Relaxed structures: amorphous Sn65Ge30Ga5 oxide

A learned potential made each cell by melting and quenching, and DFT then relaxed it at 0 K.

A cell of the glass, with its volume free (Ga2Ge10O67Sn22), relaxed in r2SCAN+rVV10:
101
Lattice="10.7893 0 0 0 10.7893 0 0 0 10.7893" pbc="T T T"
O 2.464 3.714 0.028
O 3.553 0.788 0.066
Sn 0.523 4.329 0.223
O 0.238 2.245 0.383
O 6.259 7.113 0.433
Sn 8.25 5.977 0.454
O 6.233 1.692 0.567
O 1.079 6.288 0.789
O 2.78 8.724 0.767
O 5.088 9.758 0.783
Ge 2.73 7.019 0.93
Ga 3.877 4.095 1.14
O 7.225 4.288 1.088
Ge 6.502 8.745 1.227
O 9.7 10.1 1.32
O 8.262 7.944 1.4
O 1.502 0.365 1.546
Sn 3.339 10.37 1.764
O 3.971 5.843 1.859
O 9.477 5.215 2.004
Sn 10.47 1.134 2.076
Ga 6.862 1.242 2.245
O 8.618 2.022 2.222
O 4.039 2.739 2.228
O 1.104 4.235 2.354
O 7.195 10.132 2.519
Sn 0.341 6.125 2.794
O 1.995 7.346 2.797
O 5.664 8.17 2.86
O 4.944 0.593 3.034
Sn 8.049 3.935 2.958
Sn 8.96 8.926 3.043
O 7.175 5.747 3.171
Sn 5.321 6.168 3.394
O 6.471 2.615 3.51
O 10.126 7.532 3.706
O 3.444 9.532 3.743
O 0.076 1.893 3.819
Ge 4.616 2.515 3.874
O 9.672 10.458 4.076
Sn 1.143 3.433 4.232
Ge 2.692 8.023 4.24
Sn 5.726 9.862 4.156
O 4.608 4.368 4.323
O 2.833 2.355 4.482
O 9.137 4.111 4.625
O 1.105 5.464 4.606
O 3.945 6.871 4.722
O 7.646 8.698 4.74
O 6.964 0.352 5.292
O 4.809 1.538 5.577
O 1.535 8.003 5.566
O 6.165 6.088 5.66
Sn 8.761 10.374 5.852
O 5.257 8.982 5.961
Sn 4.361 5.199 6.152
O 1.121 2.91 6.263
Ge 1.062 6.343 6.301
Sn 8.481 4.715 6.385
Sn 6.884 7.734 6.417
O 2.525 10.639 6.439
Sn 2.882 1.763 6.503
O 6.764 3.706 6.479
Sn 6.437 1.786 6.741
O 10.552 5.166 6.723
O 2.518 5.607 6.866
O 10.316 9.559 6.906
O 3.892 3.416 6.995
O 8.51 6.684 7.062
O 8.385 1.112 7.191
O 8 9.119 7.371
Sn 1.46 9.366 7.529
Ge 4.561 9.039 7.629
O 9.242 3.429 7.743
Ge 0.235 3.618 7.653
O 0.429 7.438 7.743
Ge 9.512 8.097 7.872
O 3.082 8.255 7.872
O 4.694 5.339 8.112
O 5.767 7.835 8.235
O 5.034 10.579 8.241
O 0.216 1.926 8.499
O 2.791 2.025 8.636
Ge 9.26 1.635 8.703
O 6.046 1.983 8.744
Sn 3.238 4.061 8.887
O 1.195 4.432 8.889
O 1.407 10.138 9.331
O 9.562 0.002 9.355
O 7.153 5.348 9.494
Sn 5.357 6.348 9.633
O 9.308 8.097 9.658
Sn 5.411 0.4 10.1
Sn 1.66 1.129 10.102
O 8.504 2.377 10.056
Sn 6.806 3.342 10.145
O 9.719 5.146 10.176
O 3.421 6.4 10.169
O 4.898 4.112 10.325
Ge 8.985 9.658 10.495
O 7.219 9.78 10.562

A cell of the glass, with its volume free (Ga2Ge10O67Sn22), relaxed in r2SCAN+rVV10:
101
Lattice="10.8673 0 0 0 10.8673 0 0 0 10.8673" pbc="T T T"
O 9.49 5.973 0.195
O 4.422 6.081 0.16
O 10.613 3.295 0.307
O 7.554 7.413 0.342
O 1.584 1.411 0.396
Ge 3.854 10.398 0.415
O 9.922 0.701 0.458
O 7.685 2.647 0.803
Ge 6.565 3.945 0.855
Sn 1.076 8.903 0.892
Ge 2.904 5.879 0.995
O 4.924 3.37 1.135
Sn 6.44 8.868 1.152
O 2.512 4.029 1.286
O 7.072 10.864 1.346
Ge 8.907 7.101 1.595
O 2.343 7.502 1.748
Sn 0.085 1.84 1.826
O 10.215 8.33 1.775
O 6.86 5.132 2.116
O 3.602 10.286 2.141
O 0.899 10.284 2.332
O 7.863 8.455 2.526
O 3.779 5.738 2.672
O 5.371 8.172 2.728
Sn 3.875 3.687 2.903
O 9.197 5.995 2.9
Ge 7.573 0.46 2.992
O 9.309 0.244 3.115
O 1.654 1.869 3.225
O 10.282 3.118 3.196
O 7.458 2.16 3.38
O 4.281 1.822 3.565
Sn 3.651 7.568 3.551
Sn 10.284 9.424 3.605
Sn 2.552 0.133 3.697
Ge 6.835 5.055 3.88
O 6.554 10.522 4.171
O 5.375 4.111 4.294
O 0.208 7.601 4.343
Sn 6.747 8.51 4.347
O 2.479 9.03 4.256
O 2.519 4.1 4.436
Ga 9.778 6.134 4.588
Sn 0.715 3.025 4.712
O 8.266 4.395 4.713
O 6.891 6.56 4.707
O 8.785 8.719 4.819
O 0.577 10.71 4.845
Ge 8.274 2.644 4.886
O 2.736 6.616 5.229
O 4.839 8.234 5.208
Sn 5.109 1.977 5.404
O 3.511 0.434 5.484
O 0.039 4.813 5.459
O 9.773 2.069 5.6
Sn 1.457 8.195 5.815
Ge 3.241 4.968 5.919
O 6.983 2.289 5.994
O 1.254 2.111 6.439
O 9.466 6.459 6.425
O 3.822 3.186 6.457
Sn 10.575 0.424 6.633
O 6.948 8.626 6.598
O 10.817 9.197 6.729
O 4.709 5.569 6.762
Sn 9.006 8.408 6.852
O 8.662 10.537 6.974
O 5.398 0.876 7.146
Sn 5.163 7.567 7.079
O 1.931 4.624 7.165
Ge 0.069 5.484 7.16
O 1.03 6.954 7.437
O 2.464 9.091 7.367
Sn 3.63 10.714 7.394
Ge 2.432 2.868 7.662
Sn 6.803 10.464 7.696
O 5.018 9.395 8.02
O 0.449 0.355 8.432
O 2.983 1.346 8.454
O 6.344 6.594 8.474
O 3.699 7.034 8.551
O 10.146 5.038 8.677
O 8.798 7.941 8.739
O 9.013 1.943 9.043
Sn 1.984 7.881 9.025
O 3.936 3.704 9.137
O 1.452 3.166 9.204
Sn 4.854 5.44 9.212
Sn 8.106 6.324 9.55
O 7.136 10.518 9.615
Sn 0.032 1.767 9.727
O 0.361 8.252 10.038
O 6.739 4.776 10.136
Ga 0.094 4.932 10.422
O 2.49 9.598 10.426
O 1.686 5.935 10.477
Sn 8.052 1.085 10.562
Sn 3.114 2.628 10.636
O 4.376 1.085 10.737
O 4.992 9.153 10.815

A cell of the glass, with its volume free (Ga2Ge10O67Sn22), relaxed in r2SCAN+rVV10:
101
Lattice="10.8706 0 0 0 10.8706 0 0 0 10.8706" pbc="T T T"
Sn 4.328 2.99 0.099
O 3.784 0.931 0.196
O 6.279 2.922 0.231
O 10.698 1.125 0.355
O 6.212 8.733 0.372
Sn 1.761 1.083 0.469
O 9.384 6.353 0.498
O 1.848 5.78 0.602
O 6.576 5.652 0.74
Sn 9.39 10.653 0.848
O 9.182 3.52 1.093
O 1.85 9.9 1.127
O 3.61 7.567 1.15
O 7.746 0.684 1.342
O 8.904 8.711 1.334
Sn 7.415 7.25 1.436
Ge 4.908 8.597 1.635
Sn 7.488 2.617 1.768
O 0.971 3.507 1.922
O 3.779 3.812 1.889
Ge 2.284 4.721 1.963
O 4.527 10.218 2.123
O 2.019 1.026 2.655
O 5.974 7.784 2.732
O 10.226 10.32 2.84
O 9.188 2.144 3.111
Ge 10.587 3.302 3.14
O 7.02 4.098 3.074
O 0.484 7.993 3.065
Sn 1.548 9.944 3.149
O 8.381 6.932 3.203
Ga 9.552 8.403 3.17
O 5.992 1.855 3.299
O 10 4.878 3.485
O 2.262 5.612 3.484
Sn 5.556 10.833 3.643
O 2.831 8.536 3.846
O 7.562 10.295 3.836
Ga 9.131 0.512 3.943
Ge 1.753 7.162 4.061
Sn 8.237 5.203 4.267
Sn 2.243 1.739 4.573
O 0.534 2.719 4.566
Sn 5.789 3.319 4.685
O 3.859 0.379 4.783
O 5.328 9.19 4.889
O 3.701 3.193 5.008
O 6.204 5.312 5.001
O 1.169 10.796 5.024
O 9.273 8.794 5.051
O 7.862 3.27 5.483
O 9.217 0.727 5.737
O 1.129 7.045 5.699
Sn 7.288 9.369 5.673
O 9.203 5.922 5.913
O 6.258 0.294 6.049
O 7.172 7.486 6.207
Ge 4.351 10.088 6.17
Ge 5.926 6.318 6.422
Sn 10.27 7.661 6.368
Ge 8.935 2.258 6.543
O 2.064 1.778 6.63
O 4.207 6.464 6.575
O 5.526 2.961 6.733
O 2.745 9.293 6.789
Sn 3.525 3.015 7.204
O 9.914 3.505 7.232
Sn 1.296 10.844 7.202
O 5.239 8.978 7.416
O 4.137 0.463 7.473
O 10.657 9.354 7.48
O 7.905 9.63 7.615
Sn 8.895 5.098 7.737
O 6.756 5.329 7.704
Sn 6.084 1.308 7.808
O 2.389 4.463 7.778
O 10.532 0.953 7.955
O 8.059 1.52 7.996
Sn 3.617 7.777 7.977
Ge 9.313 10.596 8.142
O 9.945 6.809 8.182
O 4.49 2.205 8.952
O 2.225 6.948 9.149
O 5.216 7.175 9.132
O 2.051 0.397 9.162
Sn 6.346 8.905 9.203
Ge 3.858 0.213 9.356
O 5.805 10.864 9.377
O 7.7 7.459 9.544
O 8.179 4.596 9.552
O 10.834 4.679 9.626
O 3.614 9.243 9.619
Sn 1.995 4.869 9.658
Sn 6.183 5.506 9.716
O 9.005 9.951 9.812
O 4.331 4.71 9.876
Sn 9.598 7.802 9.953
O 0.357 8.66 10.425
O 2.287 2.995 10.528
Ge 9.519 4.684 10.769
Sn 2.206 8.21 10.835

A cell of the glass, with its volume free (Ga2Ge10O67Sn22), relaxed in r2SCAN+rVV10:
101
Lattice="10.9114 0 0 0 10.9114 0 0 0 10.9114" pbc="T T T"
Sn 10.747 4.853 0.136
Sn 5.384 7.865 0.076
Ge 3.603 10.735 0.075
O 0.738 3.106 0.41
O 9.035 3.627 0.499
Sn 9.2 1.669 0.644
O 5.609 3.882 0.599
Sn 7.429 4.934 0.697
O 9.205 6.064 0.694
O 5.593 9.812 0.808
O 1.599 8.079 1.292
O 6.175 6.438 1.399
O 8.581 10.829 1.351
O 5.943 1.5 1.496
O 9.944 8.439 1.72
O 0.941 5.346 1.919
O 3.515 10.8 1.888
O 3.298 2.761 2.078
O 0.722 10.867 2.218
Sn 5.188 3.099 2.589
O 7.218 4.089 2.617
Ge 0.293 9.198 2.627
Sn 5.44 10.774 2.63
Sn 2.165 1.265 2.675
O 9.02 1.941 2.738
O 4.024 7.34 2.657
Sn 2.132 6.864 2.811
Ge 5.437 6.347 3.071
Ga 8.775 0.083 3.25
O 0.771 2.564 3.291
Ge 0.562 4.245 3.294
O 7.177 10.032 3.367
O 4.738 4.816 3.513
Ge 8.528 3.415 3.624
O 9.799 4.626 3.588
O 1.2 8.241 3.831
O 5.285 1.477 3.9
O 10.009 9.728 3.929
O 6.598 7.176 4.018
O 1.626 5.342 4.268
O 4.747 9.782 4.327
O 2.695 1.024 4.651
Sn 6.568 8.933 4.949
O 8.861 0.593 5.148
O 7.883 3.149 5.169
Sn 4.521 0.495 5.659
O 0.089 2.79 5.848
O 3.284 6.643 5.839
Sn 9.93 9.931 5.932
Ge 2.183 5.33 5.984
O 2.865 3.709 6.118
O 8.27 8.752 6.158
O 6.395 10.683 6.198
Sn 7.581 1.526 6.347
Sn 1.692 1.727 6.295
O 5.677 2.161 6.319
O 0.946 10.683 6.33
O 5.855 7.97 6.57
O 5.878 4.981 6.765
O 0.132 8.342 6.85
O 3.375 9.409 6.864
O 9.047 5.301 6.959
O 0.764 5.397 7.014
O 3.451 1.426 7.189
Sn 4.557 3.517 7.261
Ge 1.675 9.299 7.377
Sn 10.33 3.656 7.478
Sn 4.138 7.454 7.455
O 9.481 0.084 7.615
O 8.454 2.786 7.771
Sn 10.291 6.689 7.911
Sn 7.365 4.591 7.976
Sn 7.154 8.636 7.991
O 1.051 2.485 8.304
O 3.719 5.289 8.252
O 2.276 7.696 8.319
O 8.651 7.527 8.687
O 5.851 3.209 8.773
O 1.076 10.006 8.935
O 6.809 10.259 8.936
O 5.48 7.686 8.983
O 10.202 4.847 9.113
Ge 10.375 10.744 9.091
O 7.216 5.443 9.721
O 0.03 7.455 9.765
O 4.582 0.726 9.884
O 3.192 3.22 9.944
Ge 3.256 4.98 9.929
Ge 1.574 2.249 10.036
O 10.521 1.3 10.058
O 9.336 9.798 10.092
O 1.614 5.584 10.224
O 7.604 1.365 10.338
Sn 1.982 7.682 10.318
Sn 5.763 2.16 10.448
O 3.508 9.046 10.457
Ga 7.42 10.311 10.701
O 2.086 0.777 10.841
O 3.805 6.466 10.807
Sn 9.292 7.933 10.856
O 7.369 8.36 10.908

A cell of the glass, with its volume free (Ge11O66Sn22), relaxed in r2SCAN+rVV10:
99
Lattice="10.7782 0 0 0 10.7782 0 0 0 10.7782" pbc="T T T"
Sn 10.571 1.108 0.285
O 6.36 3.676 0.263
O 1.413 10.281 0.505
O 8.815 10.449 0.526
O 8.806 5.149 0.58
O 8.537 7.531 0.592
O 3.941 4.995 0.678
Sn 4.781 8.196 0.709
O 1.644 2.073 0.81
Sn 1.461 8.377 1.126
O 8.784 2.205 1.172
Ge 5.479 2.395 1.206
O 6.304 0.908 1.354
O 6.051 6.621 1.427
O 6.447 9.184 1.472
Ge 7.99 0.72 1.678
Ge 7.978 6.314 1.892
O 3.386 0.715 2.143
O 3.41 8.603 2.124
Sn 5.1 5.107 2.324
O 10.757 1.095 2.362
O 1.377 6.802 2.361
O 0.011 8.953 2.542
Ge 1.794 1.529 2.586
O 5.058 3.143 2.688
O 9.544 5.671 2.903
O 7.12 5.054 3.038
O 8.196 7.646 3.189
O 8.287 10.71 3.237
O 2.142 3.024 3.491
Sn 6.894 9.142 3.504
O 3.716 5.623 3.6
Sn 10.292 7.336 3.706
Sn 3.454 9.937 3.7
Ge 2.503 6.828 3.768
O 5.438 10.69 3.844
O 1.67 0.155 3.876
Sn 10.403 10.51 3.881
O 5.409 7.885 4.144
O 10.101 3.545 4.529
Sn 8.577 4.776 4.515
O 2.674 8.349 4.613
O 1.058 6.341 4.752
Ge 2.944 3.147 5.043
O 9.982 8.871 5.008
Ge 5.233 0.941 5.31
O 10.008 1.027 5.278
O 4.583 2.582 5.263
O 7.214 8.975 5.528
O 3.707 0.041 5.622
O 9.45 6.362 5.636
Ge 10.721 2.541 5.82
O 2.847 4.654 5.895
Ge 5.841 7.679 5.883
O 1.828 2.102 6.015
O 7.511 4.06 5.984
O 5.095 5.908 6.142
O 6.69 1.046 6.204
Sn 0.475 6.043 6.66
Sn 8.822 8.378 6.726
O 0.475 4.089 6.795
O 7.225 6.965 6.871
O 0.855 10.4 6.903
O 4.781 8.533 6.965
Ge 3.672 5.486 7.246
Sn 2.561 0.516 7.267
O 8.786 10.28 7.298
Sn 6.676 5.09 7.445
O 2.362 6.689 7.441
O 0.032 7.819 7.48
O 10.35 2.082 7.556
Ge 10.237 0.298 7.731
O 4.534 0.692 8.02
Sn 6.487 1.433 8.135
O 5.724 3.35 8.235
O 2.794 9.581 8.449
O 2.863 4.228 8.578
O 4.933 5.719 8.592
Sn 0.922 3.452 8.701
Sn 4.883 9.496 8.658
Sn 1.627 8.02 8.823
O 8.107 5.03 8.898
O 0.184 5.479 8.85
O 8.599 8.039 8.855
O 2.078 1.617 8.958
O 6.691 10.371 9.037
O 8.035 1.941 9.179
O 10.54 0.029 9.419
Sn 4.524 4.128 9.805
Sn 9.45 6.461 9.827
O 5.86 8.053 9.804
O 10.394 3.001 10.145
Sn 8.327 3.494 10.333
O 0.289 7.761 10.327
Sn 7.635 9.072 10.35
O 2.892 7.714 10.493
O 4.343 2.196 10.62
O 4.344 10.085 10.565
Sn 2.945 0.707 10.734

A cell of the glass, with its volume free (Ga2Ge10O67Sn22), relaxed in r2SCAN+rVV10:
101
Lattice="11.0203 0 0 0 11.0203 0 0 0 11.0203" pbc="T T T"
O 10.291 10.832 0.068
Sn 7.628 1.394 0.242
Ge 10.32 6.358 0.154
Ge 0.408 1.059 0.495
O 9.817 8.117 0.561
O 0.946 6.252 0.827
Sn 2.595 9.449 0.817
O 6.899 10.726 0.812
O 6.242 5.273 0.908
O 1.971 0.414 1.047
Sn 5.303 3.584 1.199
O 8.881 5.808 1.209
O 4.808 1.68 1.314
O 6.147 8.196 1.34
Sn 9.347 3.797 1.456
O 10.812 2.131 1.725
O 7.726 2.667 1.855
O 3.13 7.641 1.97
O 0.965 8.824 1.971
Sn 6.986 6.493 2.247
Ge 1.49 7.006 2.301
O 3.733 10.054 2.425
Sn 10.071 8.682 2.547
Sn 7.136 9.8 2.528
O 9.219 10.524 2.559
Sn 3.579 1 2.664
O 8.138 8.075 2.94
O 10.562 4.229 3.013
O 4.939 3.677 3.224
O 5.138 6.57 3.326
O 10.946 6.947 3.291
Ga 0.503 2.638 3.383
O 2.177 1.977 3.547
O 2.088 5.622 3.479
O 7.759 5.246 3.566
Sn 3.928 8.29 3.752
O 5.707 9.142 3.939
Sn 3.986 5.172 4.221
O 4.894 0.956 4.276
O 7.446 10.886 4.281
O 2.107 8.689 4.424
O 10.311 9.213 4.522
Sn 9.453 0.021 4.604
O 10.089 1.916 4.55
Sn 0.201 5.414 4.551
Sn 5.575 2.632 5.119
O 0.946 3.653 5.122
Ge 7.756 5.065 5.284
O 3.769 6.805 5.418
O 7.38 3.359 5.494
Sn 5.902 10.345 5.541
O 0.457 0.167 5.71
O 4.215 3.922 5.744
O 9.471 5.525 5.703
Sn 0.887 9.247 5.849
Sn 0.298 2.155 6.235
O 6.505 5.923 6.162
O 0.938 6.44 6.229
O 4.14 9.954 6.296
O 6.369 1.078 6.408
O 8.884 10.624 6.592
O 6.946 8.853 6.687
O 10.389 8.368 6.986
Sn 2.779 6.827 7.123
Ge 8.662 8.907 7.295
O 1.817 2.072 7.445
Sn 10.285 6.336 7.536
O 2.062 8.704 7.456
O 9.897 2.051 7.686
Sn 6.363 7.058 7.791
O 8.416 7.126 7.752
O 10.925 4.517 7.894
O 4.442 7.709 7.995
O 5.58 2.708 8.129
Ge 6.217 1.068 8.175
Ga 9.368 0.354 8.275
Sn 3.825 9.682 8.302
O 0.188 10.799 8.531
O 2.714 5.486 8.563
O 5.611 10.566 8.619
O 8.163 4.292 8.69
Ge 1.509 0.986 8.756
O 5.56 5.299 8.899
O 8.953 9.597 8.953
O 2.993 0.243 9.143
O 7.758 1.079 9.093
Ge 6.547 3.836 9.074
Sn 9.961 3.436 9.198
O 10.568 7.042 9.468
O 6.638 7.831 9.618
Ge 3.926 5.376 9.825
O 0.792 2.032 10.034
Sn 10.681 9.154 9.988
O 1.596 8.961 10.211
O 4.224 9.382 10.521
O 6.423 2.908 10.584
O 9.266 2.372 10.753
O 10.422 4.557 10.803
O 4.109 6.811 10.761
Ge 5.368 8.04 10.771
O 3.824 4.014 10.877
